Relaxed structures from a DFT study of an adatom of Pd on free-standing monolayer 2H-MoTe2

They can include metastable forms and reference structures, such as a clean host or a free molecule. Learned potentials proposed many of the starting structures, and made any amorphous part.

A slab (Mo36PdTe72, charge -1, net moment 1 μB), relaxed in r2SCAN+rVV10:
109
Lattice="21.2375 0 0 -10.6187 18.3922 0 0 0 20" pbc="T T F"
Te 10.621 2.046 7.535
Te 8.85 5.11 7.537
Te 12.391 5.11 7.536
Te -3.538 8.174 7.536
Te 0.002 8.168 7.545
Te 3.542 8.175 7.537
Te 7.082 8.175 7.535
Te 10.621 8.176 7.536
Te 14.159 8.175 7.536
Te -5.308 11.241 7.536
Te -1.768 11.241 7.534
Te 1.772 11.241 7.534
Te 5.313 11.241 7.536
Te -3.544 14.31 7.545
Te 0.002 14.307 7.534
Te 3.549 14.311 7.545
Te -1.768 17.372 7.537
Te 1.773 17.373 7.536
Te 3.537 2.042 7.579
Te 7.074 2.047 7.551
Te 14.167 2.047 7.551
Te 17.705 2.043 7.578
Te -1.767 5.102 7.565
Te 1.771 5.102 7.564
Te 5.31 5.103 7.551
Te 15.932 5.104 7.551
Te 8.856 11.246 7.551
Te 12.386 11.245 7.55
Te -7.084 14.311 7.564
Te 7.088 14.311 7.563
Te 10.621 14.311 7.577
Te -5.315 17.375 7.564
Te 5.319 17.376 7.563
Te 0.002 2.009 7.678
Te -8.878 17.39 7.678
Te 8.882 17.39 7.679
Mo 7.093 0 9.339
Mo 10.621 0.003 9.326
Mo 14.148 -0.001 9.339
Mo 8.855 3.068 9.331
Mo 12.386 3.068 9.331
Mo -3.543 6.144 9.339
Mo 3.547 6.143 9.339
Mo 7.084 6.135 9.331
Mo 10.621 6.132 9.327
Mo 14.157 6.134 9.331
Mo -5.308 9.197 9.327
Mo -1.768 9.2 9.329
Mo 1.772 9.2 9.329
Mo 5.313 9.197 9.327
Mo 8.85 9.192 9.331
Mo 12.391 9.193 9.331
Mo -7.069 12.252 9.339
Mo -3.536 12.261 9.329
Mo 0.002 12.263 9.325
Mo 3.54 12.261 9.328
Mo 7.073 12.253 9.339
Mo -1.765 15.327 9.328
Mo 1.769 15.328 9.328
Mo 3.583 0.019 9.389
Mo 17.658 0.021 9.389
Mo 1.808 3.093 9.389
Mo 5.313 3.068 9.356
Mo 15.929 3.068 9.356
Mo 19.433 3.092 9.389
Mo 0.002 6.137 9.353
Mo 10.622 12.261 9.356
Mo -5.303 15.326 9.352
Mo 5.309 15.327 9.352
Mo 8.847 15.283 9.388
Mo 12.395 15.284 9.388
Mo 0.003 0.002 9.514
Te 7.097 2.046 11.132
Te 10.621 2.044 11.122
Te 14.145 2.046 11.13
Te 5.321 5.123 11.132
Te 8.854 5.112 11.121
Te 12.387 5.112 11.121
Te 15.921 5.123 11.132
Te -3.541 8.189 11.125
Te 0.002 8.192 11.128
Te 3.545 8.189 11.124
Te 7.08 8.176 11.122
Te 10.621 8.172 11.121
Te 14.161 8.176 11.121
Te -5.297 11.231 11.125
Te -1.765 11.243 11.119
Te 1.769 11.243 11.119
Te 5.302 11.231 11.124
Te 8.845 11.227 11.13
Te 12.397 11.226 11.131
Te -3.523 14.298 11.127
Te 0.002 14.303 11.119
Te 3.528 14.299 11.126
Te -1.754 17.368 11.124
Te 1.759 17.368 11.124
Te 3.566 2.059 11.178
Te 17.675 2.06 11.179
Te 0.002 2.222 11.228
Te -1.787 5.158 11.154
Te 1.791 5.158 11.155
Te -7.045 14.266 11.153
Te 7.05 14.267 11.154
Te 10.621 14.277 11.178
Te -8.693 17.282 11.227
Te 8.698 17.283 11.226
Te -5.256 17.364 11.154
Te 5.261 17.365 11.154
Pd 0.002 0.001 12.466

A slab (Mo36PdTe72, charge -2), relaxed in r2SCAN+rVV10:
109
Lattice="21.2375 0 0 -10.6187 18.3922 0 0 0 20" pbc="T T F"
Te 0.004 2.049 7.385
Te 3.54 2.043 7.385
Te 7.08 2.042 7.383
Te 10.619 2.043 7.385
Te 14.156 2.049 7.385
Te 17.698 2.042 7.39
Te -1.77 5.107 7.39
Te 1.77 5.111 7.384
Te 5.309 5.109 7.382
Te 8.85 5.109 7.382
Te 12.39 5.111 7.384
Te 15.929 5.107 7.39
Te -3.539 8.173 7.388
Te -0.001 8.174 7.387
Te 3.537 8.173 7.384
Te 7.079 8.173 7.384
Te 10.622 8.173 7.383
Te 14.16 8.174 7.388
Te -5.309 11.239 7.388
Te -1.769 11.239 7.388
Te 1.772 11.24 7.389
Te 5.306 11.234 7.383
Te 8.854 11.233 7.383
Te 12.388 11.24 7.389
Te -7.08 14.305 7.39
Te -3.539 14.303 7.388
Te 0.002 14.305 7.39
Te 3.541 14.305 7.389
Te 7.08 14.297 7.401
Te 10.619 14.305 7.39
Te -8.841 17.37 7.384
Te -5.306 17.368 7.384
Te -1.771 17.368 7.384
Te 1.764 17.37 7.385
Te 5.304 17.374 7.401
Te 8.857 17.374 7.4
Mo 0.023 0.012 9.174
Mo 3.546 -0.002 9.174
Mo 7.08 -0.001 9.173
Mo 10.614 -0.001 9.174
Mo 14.137 0.011 9.174
Mo 17.7 0.005 9.181
Mo -1.77 3.063 9.179
Mo 1.772 3.071 9.174
Mo 5.311 3.066 9.172
Mo 8.848 3.066 9.171
Mo 12.386 3.071 9.174
Mo 15.929 3.063 9.179
Mo -3.539 6.13 9.178
Mo 0.001 6.131 9.176
Mo 3.54 6.13 9.173
Mo 7.079 6.129 9.171
Mo 10.62 6.13 9.172
Mo 14.158 6.13 9.176
Mo -5.308 9.196 9.177
Mo -1.77 9.196 9.177
Mo 1.77 9.195 9.176
Mo 5.306 9.192 9.173
Mo 8.853 9.191 9.173
Mo 12.389 9.195 9.176
Mo 7.08 12.233 9.173
Mo -7.078 12.26 9.177
Mo -3.54 12.26 9.177
Mo 0.001 12.261 9.177
Mo 3.542 12.263 9.178
Mo 10.618 12.262 9.178
Mo -8.851 15.328 9.179
Mo -5.308 15.327 9.176
Mo -1.77 15.327 9.176
Mo 1.773 15.328 9.179
Mo 5.305 15.324 9.181
Mo 8.856 15.325 9.181
Te 3.543 2.045 10.96
Te 7.08 2.044 10.961
Te 10.616 2.045 10.961
Te 17.698 2.041 10.972
Te 0.008 2.052 10.966
Te 14.151 2.052 10.966
Te -1.769 5.109 10.966
Te 1.772 5.112 10.965
Te 5.31 5.109 10.961
Te 8.849 5.108 10.96
Te 12.387 5.111 10.964
Te 15.928 5.109 10.966
Te -3.539 8.174 10.966
Te 0 8.174 10.965
Te 3.539 8.171 10.963
Te 7.079 8.171 10.96
Te 10.62 8.171 10.964
Te 14.159 8.174 10.965
Te -5.309 11.239 10.966
Te -1.769 11.239 10.966
Te 1.771 11.239 10.965
Te 5.306 11.228 10.966
Te 8.854 11.228 10.965
Te 12.389 11.238 10.965
Te -7.079 14.305 10.965
Te -3.539 14.304 10.965
Te 0.001 14.305 10.965
Te 3.542 14.305 10.972
Te 7.08 14.291 10.974
Te 10.618 14.305 10.972
Te -8.837 17.372 10.966
Te -5.305 17.37 10.965
Te -1.772 17.37 10.964
Te 1.759 17.372 10.967
Te 5.3 17.376 10.977
Te 8.862 17.377 10.976
Pd 7.081 16.345 12.618

A slab (Mo36PdTe72, charge -2), relaxed in r2SCAN+rVV10:
109
Lattice="21.2375 0 0 -10.6187 18.3922 0 0 0 20" pbc="T T F"
Te 10.617 2.044 7.535
Te 8.847 5.107 7.538
Te 12.388 5.107 7.538
Te -3.542 8.173 7.537
Te -0.001 8.166 7.545
Te 3.538 8.173 7.537
Te 7.079 8.173 7.535
Te 10.617 8.174 7.538
Te 14.155 8.172 7.535
Te -5.311 11.238 7.537
Te -1.772 11.238 7.536
Te 1.769 11.238 7.537
Te 5.308 11.239 7.538
Te -3.547 14.308 7.544
Te -0.001 14.305 7.536
Te 3.545 14.308 7.544
Te -1.771 17.37 7.537
Te 1.769 17.37 7.538
Te 3.534 2.04 7.573
Te 7.071 2.044 7.551
Te 14.163 2.044 7.551
Te 17.7 2.041 7.575
Te -1.771 5.101 7.564
Te 1.768 5.101 7.564
Te 5.306 5.101 7.552
Te 15.928 5.101 7.552
Te 8.852 11.243 7.552
Te 12.382 11.243 7.552
Te -7.087 14.307 7.563
Te 7.083 14.308 7.563
Te 10.617 14.308 7.574
Te -5.317 17.372 7.564
Te 5.315 17.373 7.564
Te -0.001 2.011 7.675
Te -8.878 17.386 7.676
Te 8.876 17.386 7.676
Mo 10.617 0.002 9.325
Mo 8.853 3.064 9.329
Mo 12.382 3.064 9.329
Mo -3.546 6.143 9.337
Mo -0.001 6.136 9.35
Mo 3.543 6.143 9.337
Mo 7.081 6.134 9.329
Mo 10.617 6.13 9.326
Mo 14.153 6.134 9.329
Mo -1.771 9.196 9.327
Mo 1.768 9.196 9.327
Mo 5.31 9.193 9.325
Mo 8.845 9.19 9.329
Mo 12.389 9.19 9.329
Mo 15.924 9.193 9.325
Mo -7.072 12.251 9.337
Mo -3.539 12.261 9.327
Mo -0.002 12.261 9.324
Mo 3.537 12.262 9.327
Mo 7.069 12.251 9.337
Mo -5.306 15.322 9.349
Mo -1.77 15.324 9.327
Mo 1.768 15.324 9.327
Mo 5.303 15.323 9.35
Mo -3.528 18.39 9.336
Mo 3.526 18.39 9.337
Mo 3.581 0.022 9.385
Mo 17.654 0.021 9.385
Mo 1.809 3.09 9.384
Mo 5.306 3.063 9.353
Mo 15.927 3.063 9.354
Mo 19.427 3.09 9.385
Mo 10.617 12.262 9.353
Mo 8.845 15.276 9.384
Mo 12.389 15.277 9.385
Mo -0.001 0.001 9.503
Te 7.092 2.044 11.125
Te 10.617 2.042 11.118
Te 14.142 2.044 11.127
Te 5.316 5.12 11.125
Te 8.85 5.109 11.116
Te 12.384 5.109 11.116
Te 15.918 5.12 11.126
Te -1.79 5.154 11.148
Te 1.787 5.154 11.148
Te -3.545 8.187 11.12
Te -0.002 8.189 11.124
Te 3.542 8.187 11.12
Te 7.077 8.173 11.118
Te 10.617 8.17 11.117
Te 14.157 8.174 11.119
Te -5.301 11.229 11.119
Te -1.769 11.24 11.115
Te 1.766 11.24 11.115
Te 5.298 11.229 11.12
Te 8.841 11.225 11.125
Te 12.393 11.225 11.125
Te -7.05 14.264 11.148
Te -3.528 14.296 11.123
Te -0.002 14.301 11.115
Te 3.525 14.297 11.124
Te 7.047 14.265 11.149
Te -5.261 17.362 11.147
Te -1.758 17.366 11.119
Te 1.755 17.366 11.12
Te 5.259 17.363 11.149
Te 3.562 2.057 11.175
Te 17.673 2.057 11.174
Te -0.001 2.216 11.217
Te 10.617 14.276 11.174
Te -8.701 17.283 11.215
Te 8.699 17.283 11.215
Pd 0 -0.001 12.465

A slab (Mo36PdTe72), relaxed in rev-vdW-DF2:
109
Lattice="21.2289 0 0 -10.6145 18.3848 0 0 0 20" pbc="T T F"
Te 3.533 2.04 7.544
Te 7.07 2.045 7.517
Te 10.614 2.045 7.502
Te 14.159 2.044 7.517
Te 17.697 2.04 7.544
Te -1.769 5.099 7.529
Te 1.769 5.099 7.529
Te 5.305 5.101 7.517
Te 8.845 5.107 7.502
Te 12.384 5.107 7.502
Te 15.924 5.101 7.517
Te -3.538 8.171 7.501
Te 0 8.163 7.513
Te 3.538 8.171 7.501
Te 7.078 8.171 7.502
Te 10.614 8.172 7.502
Te 14.151 8.171 7.502
Te -5.308 11.236 7.501
Te -1.769 11.236 7.501
Te 1.769 11.236 7.501
Te 5.308 11.236 7.501
Te 8.85 11.241 7.518
Te 12.379 11.241 7.517
Te -7.084 14.304 7.529
Te -3.546 14.304 7.514
Te 0 14.3 7.501
Te 3.546 14.304 7.514
Te 7.084 14.304 7.529
Te 10.614 14.306 7.544
Te -5.314 17.368 7.529
Te -1.769 17.364 7.501
Te 1.77 17.364 7.501
Te 5.315 17.368 7.529
Te 0 2.006 7.645
Te -8.877 17.382 7.646
Te 8.878 17.382 7.646
Mo 10.615 0 9.311
Mo 5.308 3.065 9.34
Mo 8.848 3.067 9.315
Mo 12.38 3.067 9.315
Mo 15.921 3.065 9.34
Mo -3.543 6.143 9.323
Mo 0 6.13 9.337
Mo 3.542 6.143 9.323
Mo 7.08 6.13 9.315
Mo 10.615 6.129 9.311
Mo 14.149 6.13 9.315
Mo -5.306 9.194 9.311
Mo -1.772 9.196 9.314
Mo 1.772 9.196 9.314
Mo 5.307 9.194 9.311
Mo 8.846 9.189 9.315
Mo 12.383 9.189 9.315
Mo -7.066 12.246 9.323
Mo 7.066 12.247 9.323
Mo -3.538 12.253 9.314
Mo 0 12.257 9.31
Mo 3.537 12.253 9.314
Mo 10.615 12.256 9.34
Mo -5.307 15.321 9.337
Mo -1.765 15.322 9.314
Mo 1.765 15.323 9.314
Mo 5.307 15.321 9.338
Mo -3.524 18.382 9.323
Mo 3.524 18.382 9.323
Mo 3.579 0.016 9.373
Mo 17.65 0.017 9.373
Mo 1.803 3.092 9.373
Mo 19.426 3.092 9.372
Mo 8.839 15.277 9.373
Mo 12.39 15.277 9.373
Mo 0.001 0.001 9.506
Te 7.092 2.044 11.133
Te 10.614 2.043 11.123
Te 14.137 2.045 11.132
Te 5.316 5.12 11.133
Te 8.849 5.109 11.123
Te 12.38 5.109 11.124
Te 15.913 5.12 11.133
Te -3.542 8.185 11.128
Te 0 8.187 11.129
Te 3.542 8.185 11.128
Te 7.076 8.172 11.123
Te 10.615 8.167 11.124
Te 14.153 8.172 11.122
Te -5.297 11.225 11.128
Te -1.766 11.237 11.123
Te 1.766 11.237 11.123
Te 5.297 11.225 11.129
Te 8.839 11.222 11.133
Te 12.39 11.222 11.133
Te -3.525 14.292 11.129
Te 0 14.297 11.123
Te 3.525 14.292 11.128
Te -1.755 17.361 11.128
Te 1.755 17.361 11.129
Te 3.562 2.057 11.179
Te 17.667 2.057 11.179
Te 0 2.226 11.23
Te -1.79 5.155 11.157
Te 1.79 5.155 11.157
Te -7.045 14.258 11.157
Te 7.045 14.258 11.158
Te 10.615 14.272 11.18
Te -8.688 17.273 11.229
Te 8.689 17.273 11.229
Te -5.255 17.358 11.158
Te 5.256 17.358 11.158
Pd 0.001 0.001 12.499
